Relaxed structures: Fm-3m CaO(100) on R-3 CaSnF6(11-20)

8 cells of CaO(100) on 2 of CaSnF6(11-20), with [01-3] along [2-201]; the film is strained by +3.9% and −4.7% in the plane and +0.3% along its normal. The learned potential PET-MAD placed the film on the substrate, for up to three pairs of terminations. DFT then relaxed up to 6 Å on each side of the interface, with the rest of the substrate held and the rest of the film rigid, and the same atoms of each slab alone.

The interface (78 Ca, 84 F, 64 O and 14 Sn atoms), relaxed in r2SCAN+rVV10:
240
Lattice="1.3384 7.7252 0 -11.7772 0 0 0 0 50.4" pbc="T T F"
F -6.027 2.281 6.876
F -0.139 2.281 6.876
F -9.363 3.147 7.313
F -3.474 3.147 7.313
F -5.037 5.522 7.307
F 0.852 5.522 7.307
Ca -5.917 0.171 8.032
Ca -0.028 0.171 8.032
Sn -11.042 3.66 8.09
Sn -5.154 3.66 8.09
F -6.899 4.221 8.808
F -1.011 4.221 8.808
F -8.547 7.224 8.925
F -2.659 7.224 8.925
F -11.231 1.98 9.227
F -5.342 1.98 9.227
F -5.871 7.121 9.621
F 0.017 7.121 9.621
F -10.096 4.425 9.675
F -4.208 4.425 9.675
F -8.464 1.72 9.8
F -2.575 1.72 9.8
Ca -8.174 3.784 10.606
Ca -2.285 3.784 10.606
Sn -7.519 7.683 10.572
Sn -1.63 7.683 10.572
F -7.781 5.879 11.287
F -1.892 5.879 11.287
F -10.51 0.508 11.477
F -4.621 0.508 11.477
F -6.263 3.269 11.699
F -0.374 3.269 11.699
F -7.783 0.483 12.141
F -1.894 0.483 12.141
F -9.401 3.267 12.46
F -3.512 3.267 12.46
F -4.915 5.648 12.467
F 0.974 5.648 12.467
Ca -5.889 0 13.261
Ca 0 0 13.261
Sn -5.219 3.863 13.261
Sn 0.669 3.863 13.261
F -11.413 2.077 14.055
F -5.524 2.077 14.055
F -6.926 4.458 14.062
F -1.038 4.458 14.062
F -8.504 7.136 14.254
F -2.615 7.136 14.254
F -10.099 4.452 14.856
F -4.21 4.452 14.856
F -5.787 7.13 15.048
F 0.101 7.13 15.048
F -8.528 1.785 15.055
F -2.639 1.785 15.055
Sn -8.833 0 15.849
Sn -2.944 0 15.849
Ca -8.164 3.863 15.849
Ca -2.275 3.863 15.849
F -10.54 0.595 16.65
F -4.651 0.595 16.65
F -7.799 5.94 16.643
F -1.911 5.94 16.643
F -6.229 3.273 16.842
F -0.34 3.273 16.842
F -7.824 0.59 17.444
F -1.935 0.59 17.444
F -9.401 3.267 17.636
F -3.512 3.267 17.636
F -4.915 5.648 17.643
F 0.974 5.648 17.643
Ca -5.889 0 18.437
Ca 0 0 18.437
Sn -5.219 3.863 18.437
Sn 0.669 3.863 18.437
F -11.39 2.06 19.186
F -5.519 2.078 19.203
F -6.887 4.47 19.289
F -1.012 4.455 19.304
F -2.557 7.229 19.375
F -8.491 7.261 19.493
F -9.996 4.38 19.989
F -4.239 4.502 20.022
F 0.079 7.137 20.171
F -2.498 1.865 20.27
F -8.496 1.774 20.427
F -5.756 7.183 20.462
Sn -2.893 0.079 20.985
Ca -2.389 3.947 21.11
Sn -8.902 0.008 21.154
Ca -7.973 3.831 21.167
F -4.588 0.817 21.611
F -0.422 3.196 21.765
F -8.076 5.961 21.828
F -2.345 6.144 21.816
F -10.549 0.607 22.069
F -6.153 2.865 22.072
F 0.488 5.811 22.329
F -9.579 3.338 22.611
F -1.982 0.489 22.704
F -7.93 0.339 22.85
F -5.644 5.25 22.793
Ca -4.477 7.229 22.928
F -3.566 3.416 22.978
Sn 0.511 4.065 23.251
Sn -5.374 3.522 23.819
Ca 1.319 7.627 23.801
F -1.247 4.537 23.994
F -5.228 1.454 24.147
F 0.305 2.326 24.237
F -7.33 3.586 24.234
F -10.143 5.261 24.397
F -3.992 5.893 24.542
O -4.993 3.703 25.771
Ca -2.542 4.513 26.061
O -10.186 7.697 26.105
Ca -4.601 1.338 26.452
Ca -7.348 3.305 26.498
Ca -5.227 6.334 26.492
Ca -9.195 0.47 26.57
O -6.938 0.902 26.643
O -2.335 1.917 26.608
Ca -0.068 2.448 26.559
Ca -9.812 5.256 26.615
O -9.549 2.856 26.703
O -0.346 4.837 26.667
O -7.509 5.804 26.676
O -2.886 6.788 26.737
Ca -0.68 7.24 26.67
O -9.23 0.465 28.942
Ca -6.898 0.955 28.937
O -4.637 1.494 28.929
Ca -2.351 1.974 28.911
O -7.198 3.366 28.926
Ca -0.394 4.799 28.946
Ca -7.528 5.774 28.946
O -5.239 6.216 28.929
O -0.037 2.366 28.955
Ca -9.528 2.88 28.974
Ca -4.922 3.849 29.028
O -2.687 4.333 28.99
O -9.847 5.333 28.971
Ca -2.964 6.718 28.967
O -0.635 7.245 28.964
Ca -10.157 7.718 29.024
Ca -9.205 0.471 31.35
O -6.913 0.954 31.35
Ca -4.621 1.437 31.35
O -2.329 1.92 31.35
Ca -0.037 2.403 31.35
O -9.523 2.885 31.35
Ca -7.231 3.368 31.35
O -4.939 3.851 31.35
Ca -2.647 4.334 31.35
O -0.355 4.817 31.35
Ca -9.84 5.3 31.35
O -7.549 5.782 31.35
Ca -5.257 6.265 31.35
O -2.965 6.748 31.35
Ca -0.673 7.231 31.35
O -10.158 7.714 31.35
O -9.205 0.471 33.753
Ca -6.913 0.954 33.753
O -4.621 1.437 33.753
Ca -2.329 1.92 33.753
O -0.037 2.403 33.753
Ca -9.523 2.885 33.753
O -7.231 3.368 33.753
Ca -4.939 3.851 33.753
O -2.647 4.334 33.753
Ca -0.355 4.817 33.753
O -9.84 5.3 33.753
Ca -7.549 5.782 33.753
O -5.257 6.265 33.753
Ca -2.965 6.748 33.753
O -0.673 7.231 33.753
Ca -10.158 7.714 33.753
Ca -9.205 0.471 36.157
O -6.913 0.954 36.157
Ca -4.621 1.437 36.157
O -2.329 1.92 36.157
Ca -0.037 2.403 36.157
O -9.523 2.885 36.157
Ca -7.231 3.368 36.157
O -4.939 3.851 36.157
Ca -2.647 4.334 36.157
O -0.355 4.817 36.157
Ca -9.84 5.3 36.157
O -7.549 5.782 36.157
Ca -5.257 6.265 36.157
O -2.965 6.748 36.157
Ca -0.673 7.231 36.157
O -10.158 7.714 36.157
O -9.205 0.471 38.56
Ca -6.913 0.954 38.56
O -4.621 1.437 38.56
Ca -2.329 1.92 38.56
O -0.037 2.403 38.56
Ca -9.523 2.885 38.56
O -7.231 3.368 38.56
Ca -4.939 3.851 38.56
O -2.647 4.334 38.56
Ca -0.355 4.817 38.56
O -9.84 5.3 38.56
Ca -7.549 5.782 38.56
O -5.257 6.265 38.56
Ca -2.965 6.748 38.56
O -0.673 7.231 38.56
Ca -10.158 7.714 38.56
O -6.913 0.954 40.942
O -2.33 1.92 40.942
O -9.523 2.885 40.942
O -4.939 3.851 40.942
O -0.356 4.817 40.942
O -7.549 5.782 40.942
O -2.965 6.748 40.942
O -10.159 7.713 40.942
Ca -9.205 0.472 40.953
Ca -4.621 1.438 40.953
Ca -0.037 2.403 40.953
Ca -7.231 3.369 40.953
Ca -2.647 4.335 40.953
Ca -9.841 5.3 40.953
Ca -5.257 6.266 40.953
Ca -0.673 7.232 40.953
O -9.205 0.469 43.287
Ca -6.913 0.954 43.321
O -4.621 1.435 43.287
Ca -2.329 1.919 43.321
O -0.037 2.401 43.287
Ca -9.522 2.885 43.321
O -7.231 3.366 43.287
Ca -4.939 3.851 43.321
O -2.647 4.332 43.287
Ca -0.355 4.816 43.321
O -9.841 5.297 43.287
Ca -7.548 5.782 43.321
O -5.257 6.263 43.287
Ca -2.965 6.748 43.321
O -0.673 7.229 43.287
Ca -10.158 7.713 43.321

The strained slab of Fm-3m CaO(100) alone (64 Ca and 64 O atoms), relaxed in r2SCAN+rVV10:
128
Lattice="1.3384 7.7252 0 -11.7772 0 0 0 0 30.24" pbc="T T F"
Ca -9.23 0.436 6.764
O -6.938 0.918 6.786
Ca -4.646 1.401 6.764
O -2.354 1.883 6.786
Ca -0.062 2.367 6.764
O -9.547 2.849 6.786
Ca -7.255 3.333 6.764
O -4.964 3.815 6.786
Ca -2.672 4.298 6.764
O -0.38 4.78 6.786
Ca -9.865 5.264 6.764
O -7.573 5.746 6.786
Ca -5.282 6.23 6.764
O -2.99 6.712 6.786
Ca -0.698 7.195 6.764
O -10.183 7.677 6.786
O -9.23 0.436 9.116
Ca -6.938 0.918 9.126
O -4.646 1.401 9.116
Ca -2.354 1.884 9.126
O -0.062 2.367 9.116
Ca -9.547 2.85 9.126
O -7.256 3.333 9.116
Ca -4.964 3.815 9.126
O -2.672 4.298 9.116
Ca -0.38 4.781 9.126
O -9.865 5.264 9.116
Ca -7.573 5.746 9.126
O -5.282 6.23 9.116
Ca -2.99 6.712 9.126
O -0.698 7.195 9.116
Ca -10.183 7.678 9.126
Ca -9.229 0.436 11.515
O -6.938 0.919 11.515
Ca -4.646 1.401 11.515
O -2.354 1.884 11.515
Ca -0.062 2.367 11.515
O -9.547 2.85 11.515
Ca -7.255 3.333 11.515
O -4.964 3.816 11.515
Ca -2.672 4.298 11.515
O -0.38 4.781 11.515
Ca -9.865 5.264 11.515
O -7.573 5.747 11.515
Ca -5.281 6.23 11.515
O -2.99 6.712 11.515
Ca -0.698 7.195 11.515
O -10.183 7.678 11.515
O -9.229 0.436 13.918
Ca -6.938 0.919 13.918
O -4.646 1.401 13.918
Ca -2.354 1.884 13.918
O -0.062 2.367 13.918
Ca -9.547 2.85 13.918
O -7.255 3.333 13.918
Ca -4.964 3.816 13.918
O -2.672 4.298 13.918
Ca -0.38 4.781 13.918
O -9.865 5.264 13.918
Ca -7.573 5.747 13.918
O -5.281 6.23 13.918
Ca -2.99 6.712 13.918
O -0.698 7.195 13.918
Ca -10.183 7.678 13.918
Ca -9.229 0.436 16.322
O -6.938 0.919 16.322
Ca -4.646 1.401 16.322
O -2.354 1.884 16.322
Ca -0.062 2.367 16.322
O -9.547 2.85 16.322
Ca -7.255 3.333 16.322
O -4.964 3.816 16.322
Ca -2.672 4.298 16.322
O -0.38 4.781 16.322
Ca -9.865 5.264 16.322
O -7.573 5.747 16.322
Ca -5.281 6.23 16.322
O -2.99 6.712 16.322
Ca -0.698 7.195 16.322
O -10.183 7.678 16.322
O -9.229 0.436 18.725
Ca -6.938 0.919 18.725
O -4.646 1.401 18.725
Ca -2.354 1.884 18.725
O -0.062 2.367 18.725
Ca -9.547 2.85 18.725
O -7.255 3.333 18.725
Ca -4.964 3.816 18.725
O -2.672 4.298 18.725
Ca -0.38 4.781 18.725
O -9.865 5.264 18.725
Ca -7.573 5.747 18.725
O -5.281 6.23 18.725
Ca -2.99 6.712 18.725
O -0.698 7.195 18.725
Ca -10.183 7.678 18.725
Ca -9.229 0.437 21.118
O -6.938 0.918 21.107
Ca -4.646 1.402 21.118
O -2.354 1.884 21.107
Ca -0.062 2.368 21.118
O -9.548 2.85 21.107
Ca -7.256 3.333 21.118
O -4.964 3.816 21.107
Ca -2.672 4.299 21.118
O -0.38 4.781 21.107
Ca -9.865 5.265 21.118
O -7.574 5.747 21.107
Ca -5.281 6.23 21.118
O -2.99 6.712 21.107
Ca -0.698 7.196 21.118
O -10.184 7.678 21.107
O -9.23 0.434 23.452
Ca -6.937 0.918 23.487
O -4.646 1.399 23.452
Ca -2.354 1.884 23.487
O -0.062 2.365 23.452
Ca -9.547 2.849 23.487
O -7.256 3.331 23.452
Ca -4.963 3.815 23.487
O -2.672 4.296 23.452
Ca -0.38 4.781 23.487
O -9.865 5.262 23.452
Ca -7.573 5.746 23.487
O -5.282 6.228 23.452
Ca -2.989 6.712 23.487
O -0.698 7.193 23.452
Ca -10.183 7.678 23.487
